Relaxed surfaces of YCaGaGeO6 (Pm)

Miller indices refer to the conventional cell with roughly a = 5.3 Å, b = 7.5 Å, c = 5.4 Å, beta = 89.9°. A slab's termination, or an adsorbate's site, needn't be the most stable one. Unless it was free, the lattice is the bulk crystal's, which may come from another functional.

A (121) slab (8 Ca, 8 Ga, 8 Ge, 48 O and 8 Y atoms), relaxed in r2SCAN+rVV10 with the first 32 atoms held:
80
Lattice="7.5449 0 0 -0.2118 10.6195 0 0 0 25.5765" pbc="T T F"
O 3.769 2.675 10.923
Y 7.27 0.117 11.323
Ca 3.621 0.157 11.283
Ge 5.58 2.656 11.435
O 3.545 7.508 11.436
Ge 1.701 7.968 11.437
O -0.109 8.48 11.425
Ga 1.85 2.622 11.472
Ca 3.86 5.199 11.548
Ga 5.516 7.931 11.471
Y 0.077 5.082 11.664
O 7.423 2.652 11.895
O 5.342 1.122 12.505
O 2.007 4.227 12.51
O 5.924 6.322 12.563
O 2.126 9.428 12.617
O 5.151 3.762 12.97
O 1.464 6.882 12.959
O 2.257 1.512 13.069
O 5.237 8.967 13.073
O -0.109 10.61 13.578
Ca 7.288 8.092 13.938
Y 3.392 8.053 13.977
O 7.423 4.824 14.091
Ga 1.85 5.246 14.126
Ge 5.58 5.284 14.092
O 3.769 5.796 14.079
Ge 1.701 10.592 14.09
Ga 5.516 10.558 14.127
Ca 0.193 2.515 14.203
Y 3.955 2.398 14.319
O 3.545 10.588 14.55
O 1.74 1.691 7.789
O 5.281 3.616 7.843
O 5.15 8.966 7.821
O 1.897 6.975 7.864
O -0.076 5.262 8.274
Ca 7.378 2.781 8.436
Ca -0.147 7.913 8.632
Y 3.482 2.771 8.673
O 3.911 0.501 8.774
O 7.236 10.254 8.815
Ga 1.784 0.199 8.851
Ga 5.627 5.103 8.867
Ge 1.629 5.517 8.878
Y 3.676 7.763 8.91
Ge 5.364 10.388 8.864
O 3.493 5.309 9.072
O 5.627 6.835 9.713
O 1.49 3.829 9.763
O 2.046 9.083 9.817
O 6.053 1.497 9.92
O 1.236 6.483 10.396
O 1.601 1.014 10.536
O 5.89 4.228 10.526
O 5.173 9.545 10.463
O 5.874 1.526 15.085
O 2.195 3.646 15.106
O 1.467 9.059 15.09
O 6.081 6.715 15.176
O 5.313 4.17 15.637
O 1.466 1.128 15.797
O 1.603 6.369 15.845
O 5.847 9.399 15.777
O 3.796 7.908 16.387
Ge 5.633 7.69 16.631
O 3.706 2.204 16.748
Ge 1.907 2.81 16.692
O -0.043 3.042 16.724
Y 7.353 5.262 16.715
Ca 3.628 5.356 16.736
Ga 1.751 8.067 16.717
Ga 5.747 2.307 16.775
Ca 3.792 10.458 16.956
Y -0.057 10.328 17.056
O 7.357 8.007 17.237
O 1.932 4.214 17.746
O 5.532 6.219 17.669
O 5.988 0.824 17.828
O 1.903 9.544 17.788

A (001) slab (4 Ca, 4 Ga, 4 Ge, 24 O and 4 Y atoms), relaxed in r2SCAN+rVV10 with the first 16 atoms held:
40
Lattice="5.2626 0 0 0 7.4678 0 0 0 25.5822" pbc="T T F"
Y 0.073 0 11.082
O 2.249 3.734 11.264
Ga 2.654 1.868 11.438
Ga 2.654 5.6 11.438
O 3.128 0 11.509
Ca 5.239 3.734 11.64
O 1.012 1.514 12.52
O 1.012 5.954 12.52
O 3.741 2.222 13.062
O 3.741 5.245 13.062
Ca 2.581 0 13.837
O 0.528 3.734 13.976
Ge 0.019 1.866 14.078
Ge 0.019 5.602 14.078
O 4.836 0 14.238
Y 2.737 3.734 14.454
O 3.745 2.097 7.684
O 3.745 5.371 7.684
Ca 2.74 0 8.218
O 0.521 3.734 8.495
O 4.951 0 8.732
Ge 5.144 1.946 8.745
Ge 5.144 5.522 8.745
Y 2.697 3.734 8.95
O 1.523 1.588 9.512
O 1.523 5.879 9.512
O 4.239 2.172 10.288
O 4.239 5.296 10.288
O 1.574 1.618 15.044
O 1.574 5.85 15.044
O 4.213 2.193 15.59
O 4.213 5.275 15.59
Y 5.218 0 16.652
Ga 2.387 1.794 16.788
O 2.489 3.734 16.812
Ga 2.387 5.674 16.788
O 3.065 0 16.957
Ca 5.231 3.734 17.15
O 0.819 1.677 17.725
O 0.819 5.791 17.725

A (021) slab (8 Ca, 8 Ga, 8 Ge, 48 O and 8 Y atoms), relaxed in r2SCAN+rVV10 with the first 30 atoms held:
80
Lattice="5.2626 0 0 0.012 13.1507 0 0 0 27.3126" pbc="T T F"
Ga 2.66 5.552 11.401
Ga 2.666 12.126 11.403
O 4.836 2.341 11.455
Y 2.743 9.095 11.578
O 1.012 0.067 11.726
O 3.747 7.091 12.032
O 1.018 6.242 12.307
O 3.741 0.112 12.617
Y 0.079 4.198 12.736
O 2.261 10.924 12.84
Ge 0.019 1.151 12.9
Ge 0.025 7.725 12.902
O 3.134 4.55 12.979
Ca 5.251 11.234 13.054
O 1.506 2.248 13.271
O 4.237 9.184 13.516
O 1.512 8.461 13.797
O 4.231 2.242 14.047
Ca 2.587 6.467 14.301
O 0.528 0.005 14.38
Ga 2.66 3.431 14.476
O 4.842 6.796 14.529
Ga 2.666 10.007 14.474
Y 2.737 0.399 14.651
O 1.018 4.522 14.799
O 3.753 11.546 15.105
O 1.024 10.697 15.38
O 3.747 4.567 15.69
Y 0.085 8.653 15.81
O 2.255 2.228 15.913
O 3.428 6.524 7.563
O 1.756 12.957 7.724
Ca 2.547 10.931 8.103
O 0.532 4.425 8.371
O 4.806 11.06 8.446
Ga 2.568 1.177 8.513
Y 2.683 4.711 8.481
Ga 2.592 7.759 8.534
O 1.147 8.876 8.55
O 3.652 2.658 8.769
O 0.999 1.823 9.341
O 3.817 8.75 9.548
Y 0.172 12.85 9.593
Ge 0.05 3.339 9.72
Ge 0.025 9.879 9.743
Ca 5.175 6.717 9.793
O 2.147 6.493 9.853
O 3.265 0.161 9.976
O 1.561 10.981 10.188
O 4.149 4.714 10.413
O 1.469 4.028 10.842
O 4.235 10.887 11.043
Ca 2.597 2.072 11.26
O 0.548 8.691 11.289
Ge 0.027 5.618 15.916
Ge 0.013 12.213 15.912
Ca 5.26 2.499 15.999
O 3.179 9.034 16.188
O 1.514 6.681 16.337
O 4.209 0.493 16.561
O 1.415 12.936 16.903
O 4.311 6.669 17.191
O 0.556 4.376 17.413
Ca 2.542 11.063 17.386
O 4.769 11.193 17.54
Y 2.683 4.991 17.614
Ga 2.629 1.336 17.651
Ga 2.758 7.931 17.727
O 1.159 9.065 17.929
O 3.584 2.971 18.206
O 0.872 1.983 18.68
Ge 5.233 10.016 18.839
Ge 5.17 3.445 18.852
Y 5.21 13.078 18.859
O 3.101 0.139 18.981
O 2.284 6.627 18.972
O 3.935 8.885 19.054
Ca 0.042 6.76 19.328
O 0.598 11.192 19.906
O 5.019 4.654 20.021

A (100) slab (4 Ca, 4 Ga, 4 Ge, 24 O and 4 Y atoms), relaxed in r2SCAN+rVV10 with the first 16 atoms held:
40
Lattice="5.4123 0 0 0 7.4678 0 0 0 25.3381" pbc="T T F"
O 5.285 3.734 10.936
Ca 2.447 0 11.265
Ga 0.047 1.868 11.34
Ga 0.047 5.6 11.34
Y 3.064 3.734 11.42
O 0.119 0 11.814
O 1.673 2.222 12.426
O 1.673 5.245 12.426
O 4.239 2.19 12.913
O 4.239 5.278 12.913
O 2.85 0 13.519
Ca 0.253 3.734 13.926
Y 5.106 0 14.022
Ge 2.691 1.866 13.965
Ge 2.691 5.602 13.965
O 2.589 3.734 14.474
O 4.235 1.996 7.696
O 4.235 5.472 7.696
O 2.77 0 8.25
Y 5.065 0 8.557
Ca 0.052 3.734 8.629
Ge 2.822 1.838 8.767
Ge 2.822 5.63 8.767
O 2.531 3.734 9.048
O 1.121 1.594 9.458
O 1.121 5.874 9.458
O 3.808 1.546 10.26
O 3.808 5.922 10.26
O 1.075 1.602 14.824
O 1.075 5.866 14.824
O 3.83 1.566 15.387
O 3.83 5.902 15.387
O 5.336 3.734 16.542
Ga 0.538 1.81 16.623
Ga 0.538 5.658 16.623
Y 3.114 3.734 16.665
O 0.007 0 16.993
Ca 3.086 0 17.005
O 2.09 2.03 17.54
O 2.09 5.437 17.54

A (12-1) slab (8 Ca, 8 Ga, 8 Ge, 48 O and 8 Y atoms), relaxed in r2SCAN+rVV10 with the first 32 atoms held:
80
Lattice="7.5533 0 0 0.2116 10.6136 0 0 0 25.5906" pbc="T T F"
O 3.805 2.613 10.924
Y 0.22 0.071 11.314
Ca 3.832 0.082 11.304
Ga 1.883 2.611 11.425
O 3.773 7.459 11.431
Ga 5.765 7.919 11.427
O 7.688 8.42 11.429
Ge 5.608 2.583 11.456
Ca 3.552 5.151 11.539
Ge 1.937 7.888 11.454
Y 7.381 5.063 11.626
O 7.443 2.602 11.885
O 5.411 4.202 12.479
O 1.513 6.363 12.47
O 2.103 0.979 12.589
O 5.359 9.352 12.634
O 5.184 1.552 12.971
O 2.265 3.719 12.957
O 5.985 6.739 13.047
O 2.218 8.893 13.088
O 7.688 10.547 13.578
Ca 0.161 8.016 13.957
Y 4.102 8.005 13.968
O 7.443 4.779 14.084
Ga 1.883 5.24 14.08
Ge 5.608 5.209 14.107
O 3.805 5.74 14.083
Ge 1.937 10.517 14.109
Ga 5.765 10.545 14.078
Ca 7.223 2.472 14.192
Y 3.498 2.383 14.28
O 3.773 10.536 14.538
O 5.772 1.586 7.818
O 5.53 6.919 7.795
O 2.282 8.866 7.801
O 2.164 3.555 7.877
O 0.18 5.244 8.259
Ca 0.115 2.68 8.501
Ca 7.598 7.884 8.541
Y 3.995 2.717 8.683
O 3.732 0.469 8.828
Ga 5.885 5.469 8.835
O 7.593 10.206 8.806
Ga 2.119 10.357 8.829
Ge 5.629 0.141 8.878
Ge 1.871 5.043 8.889
Y 3.788 7.712 8.86
O 3.733 5.251 9.058
O 1.768 6.806 9.731
O 5.385 9.119 9.714
O 5.951 3.704 9.78
O 1.467 1.396 9.89
O 1.528 4.205 10.448
O 6.16 6.401 10.417
O 5.873 0.995 10.513
O 2.284 9.443 10.511
O 5.22 3.683 15.045
O 1.523 1.491 15.06
O 5.974 8.954 15.122
O 1.393 6.636 15.18
O 5.946 1.093 15.749
O 1.568 9.447 15.677
O 2.145 3.984 15.763
O 5.862 6.353 15.85
O 3.802 7.902 16.397
O 3.625 2.12 16.713
Ge 1.749 2.33 16.688
Ga 5.544 2.783 16.734
Ga 1.832 7.627 16.664
Ge 5.712 8.05 16.667
O 0.06 2.963 16.812
Y 0.117 5.218 16.794
Ca 3.812 5.315 16.801
Ca 3.649 10.406 16.902
Y 7.492 10.352 16.96
O 7.505 7.996 17.18
O 1.48 0.873 17.716
O 5.609 4.295 17.719
O 5.532 9.481 17.739
O 1.89 6.134 17.754

A (011) slab (6 Ca, 6 Ga, 6 Ge, 36 O and 6 Y atoms), relaxed in r2SCAN+rVV10 with the first 25 atoms held:
60
Lattice="5.2626 0 0 0.006 9.2229 0 0 0 28.6412" pbc="T T F"
Y 0.079 9.04 11.88
O 0.528 4.539 12.032
O 3.128 0.068 12.226
O 1.012 1.887 12.156
O 3.741 2.779 12.18
Y 2.737 4.819 12.42
O 4.231 6.759 12.464
Ge 0.019 3.086 13.212
Ga 2.66 7.736 13.265
O 1.018 8.658 13.933
Ca 2.581 1.434 14.111
O 2.255 6.124 14.219
O 1.506 3.482 14.301
O 4.231 4.258 14.276
O 4.836 1.669 14.436
Ca 5.245 6.345 14.524
O 3.747 8.403 14.788
Ge 0.019 0.065 15.402
Ga 2.66 4.715 15.455
O 1.506 0.976 16.117
Y 0.079 2.993 16.263
O 0.534 7.715 16.415
O 1.018 5.063 16.539
O 3.134 3.244 16.609
O 3.747 5.955 16.562
O 0.58 1.1 7.659
O 3.561 3.556 7.903
Y 2.653 1.514 8.043
O 3.647 8.762 8.003
Ge 5.127 0.039 8.875
Ga 2.583 4.452 9.092
O 1.135 5.521 9.487
Ca 2.632 7.482 9.682
O 2.04 2.852 9.886
O 1.469 0.209 9.954
O 4.2 1.173 9.987
Ca 5.112 3.247 10
O 4.887 7.704 10.042
O 3.782 5.243 10.367
Ge 0.078 6.125 10.984
Ga 2.601 1.522 11.102
O 1.544 7.003 11.729
Y 2.755 7.994 16.841
O 4.251 0.739 16.885
Ge 5.266 6.312 17.556
Ga 2.708 1.677 17.698
O 1.103 2.647 18.372
Ca 2.518 4.649 18.526
O 1.497 6.622 18.609
O 4.242 7.446 18.6
O 2.303 0.078 18.679
O 4.729 4.876 18.734
Ca 5.199 0.266 19.023
O 3.84 2.315 19.32
Ge 5.218 3.356 19.567
Ga 2.307 7.841 19.923
Y 5.123 6.329 20.65
O 0.722 8.28 20.754
O 0.678 4.126 20.9
O 3.077 6.571 20.946

A (111) slab (8 Ca, 8 Ga, 8 Ge, 48 O and 8 Y atoms), relaxed in r2SCAN+rVV10 with the first 30 atoms held:
80
Lattice="7.5449 0 0 3.6665 8.3678 0 0 0 28.6291" pbc="T T F"
O 7.423 2.66 12.009
O 2.007 4.348 12.093
Ca 3.621 0.1 12.221
Y 7.27 0.074 12.27
O 5.151 4.053 12.676
O 5.342 1.403 13.073
O 3.769 6.335 13.083
Ga 9.394 5.828 13.301
Ge 5.58 5.853 13.257
O 7.423 5.417 13.402
O 2.257 1.951 13.484
O 6.004 7.612 13.913
Ca 7.738 3.262 14.241
O 7.648 0.67 14.449
Y 3.955 3.188 14.388
O 9.115 7.319 14.492
O 2.257 4.649 14.848
Ge 1.913 0.815 14.941
Ga 5.728 0.794 14.987
O 5.342 5.305 15.046
O 3.756 0.957 15.378
O 5.885 2.645 15.462
Y 7.27 6.739 15.639
Ca 3.621 6.764 15.59
O 1.485 2.35 16.045
O 5.342 8.067 16.442
O 7.648 4.632 16.452
Ge 1.913 4.15 16.626
Ga 5.728 4.125 16.67
O 3.756 3.713 16.771
O 2.659 5.058 7.211
O 7.397 3.915 7.532
Y 3.667 6.956 7.652
O 4.85 2.68 7.859
Ge 8.916 4.499 8.19
O 9.538 8.168 8.183
O 1.44 0.276 8.256
Ga 5.712 4.173 8.303
O 5.322 5.903 8.619
Ca 7.197 1.733 8.762
Y 3.327 1.604 8.854
O 1.714 3.133 9.301
O 8.629 5.767 9.4
O 7.365 8.04 9.844
Ga 5.489 7.521 9.85
Ge 9.153 7.56 9.859
O 3.478 7.071 10.002
O 6.002 3.686 10.147
O 5.986 0.967 10.553
Ca 3.873 4.976 10.888
O 3.754 2.423 11.012
O 1.533 0.705 11.067
Y 7.575 4.921 11.163
O 5.869 6.361 11.445
Ge 5.573 2.502 11.57
Ga 1.873 2.475 11.691
O 8.999 7.009 11.677
O 6.006 0.256 16.827
O 9.95 5.871 17.229
Ca 4.132 1.51 17.611
Y 7.745 1.544 17.699
O 5.546 5.663 17.787
O 7.687 7.322 17.964
O 5.996 2.9 18.205
Ge 9.492 7.291 18.25
O 8.992 3.629 18.379
Ga 5.707 7.518 18.449
O 3.658 7.853 18.55
O 2.235 0.991 18.659
Y 4.02 5.233 19.336
Ca 7.476 5.225 19.339
Ga 2.032 2.457 19.753
O 9.583 6.362 19.839
O 5.478 0.9 19.965
Ge 5.634 2.623 19.992
O 3.73 3.066 19.986
O 5.345 6.825 20.163
O 7.902 2.044 20.33
O 5.91 4.197 20.615
Ca 11.072 8.235 20.75

A (11-1) slab (8 Ca, 8 Ga, 8 Ge, 48 O and 8 Y atoms), relaxed in r2SCAN+rVV10 with the first 31 atoms held:
80
Lattice="7.5533 0 0 -3.6708 8.3659 0 0 0 28.6534" pbc="T T F"
O 3.773 5.993 12.042
O 1.741 7.698 12.098
Ca 0.161 3.418 12.29
Y 4.102 3.411 12.304
O -1.406 7.392 12.704
O 3.805 1.3 13.131
O -1.568 4.676 13.224
Ga 1.883 0.824 13.287
Ge 5.608 0.804 13.323
O -0.11 0.389 13.437
O 1.513 5.342 13.405
O 1.476 2.566 13.978
Ca 3.552 6.601 14.271
Y -0.173 6.545 14.382
O 3.805 3.999 14.494
O 5.889 2.275 14.554
O 1.513 8.045 14.77
Ge 5.608 4.139 15.007
Ga 1.883 4.155 14.969
O 2.103 0.22 15.198
O -0.11 4.293 15.408
O -2.142 5.998 15.464
Y 0.22 1.711 15.67
Ca 3.832 1.718 15.656
O 2.265 5.692 16.07
O 3.805 7.966 16.497
O 2.103 2.977 16.59
Ge -1.945 7.47 16.689
Ga 1.883 7.491 16.653
O 5.184 3.642 16.771
O -0.11 7.055 16.803
O 3.789 6.872 7.603
O 1.778 0.605 7.824
Y 3.717 1.548 7.768
O -1.317 5.817 7.816
O 5.308 2.914 8.102
O 0.668 7.802 8.102
Ge -2.123 7.319 8.189
O 2.236 3.525 8.394
Ga 2.408 7.645 8.505
Ca 4.163 4.79 8.715
Y 0.448 5.16 8.872
O 6.527 0.728 9.471
Ga 5.96 2.504 9.802
O 2.321 6.231 9.804
O 0.17 3.181 9.859
O 3.591 1.921 9.962
Ge 1.914 2.666 9.992
O -2.134 7.156 10.01
O 5.331 4.244 10.58
Ca -0.135 8.267 10.933
O 0.126 5.763 11.043
O 2.245 3.991 11.226
Y 3.802 8.226 11.202
O 1.487 1.424 11.341
Ga -1.8 5.812 11.603
Ge 1.938 5.846 11.654
O 5.955 1.928 11.799
O 5.068 0.802 17.365
Ca -0.426 4.833 17.645
Y 3.598 4.872 17.679
O 1.925 0.615 17.811
O -0.143 2.361 17.977
O -2.243 6.298 18.078
Ga 5.491 2.319 18.449
Ge 1.737 2.487 18.391
O 3.601 2.784 18.587
O 1.532 4.348 18.702
O 2.498 6.819 18.699
Y 3.469 0.166 19.341
Ca -0.048 0.306 19.552
O 5.496 4.205 19.649
Ge 1.742 5.703 19.868
Ga -1.83 5.957 19.986
O 0.109 6.312 19.961
O 5.261 1.305 20.067
O 1.832 1.846 20.068
O -2.068 7.589 20.582
Ca 3.77 3.139 20.824
O 2.836 5.18 21.056
